Relaxed crystal structures

KTiCl3 (C2/m), relaxed in r2SCAN+U+rVV10:
{"group": "C2/m", "cell": {"a": 11.917, "b": 6.955, "c": 6.248, "beta": 101.37}, "sites": [["K", "4i", 0.3366, 0, 0.2724], ["Ti", "2a", 0, 0, 0], ["Ti", "2c", 0, 0, 0.5], ["Cl", "4i", 0.1712, 0, 0.8211], ["Cl", "8j", 0.0864, 0.2491, 0.2873]]}

TiCl2F (P42/mmc), relaxed in r2SCAN+U+rVV10:
{"group": "P4_2/mmc", "cell": {"a": 3.803, "c": 11.302}, "sites": [["Ti", "2a", 0, 0, 0], ["F", "2c", 0, 0.5, 0], ["Cl", "4i", 0, 0.5, 0.3588]]}

TiCl2F (P42/mmc), relaxed in HSE06+D3:
{"group": "P4_2/mmc", "cell": {"a": 3.782, "c": 11.202}, "sites": [["Ti", "2a", 0, 0, 0], ["F", "2c", 0, 0.5, 0], ["Cl", "4i", 0, 0.5, 0.3589]]}

TiHCl2 (C2/c), relaxed in r2SCAN+U+rVV10:
{"group": "C2/c", "cell": {"a": 5.106, "b": 5.106, "c": 11.861, "beta": 91.16}, "sites": [["Ti", "4a", 0, 0, 0], ["H", "4c", 0.25, 0.25, 0], ["Cl", "8f", 0.2461, 0.2398, 0.6385]]}

TiCl2F (I41md), relaxed in r2SCAN+U+rVV10:
{"group": "I4_1md", "cell": {"a": 3.796, "c": 25.283}, "sites": [["Ti", "4a", 0, 0, 0], ["F", "4a", 0, 0, 0.25], ["Cl", "4a", 0, 0, 0.8134], ["Cl", "4a", 0, 0, 0.6867]]}
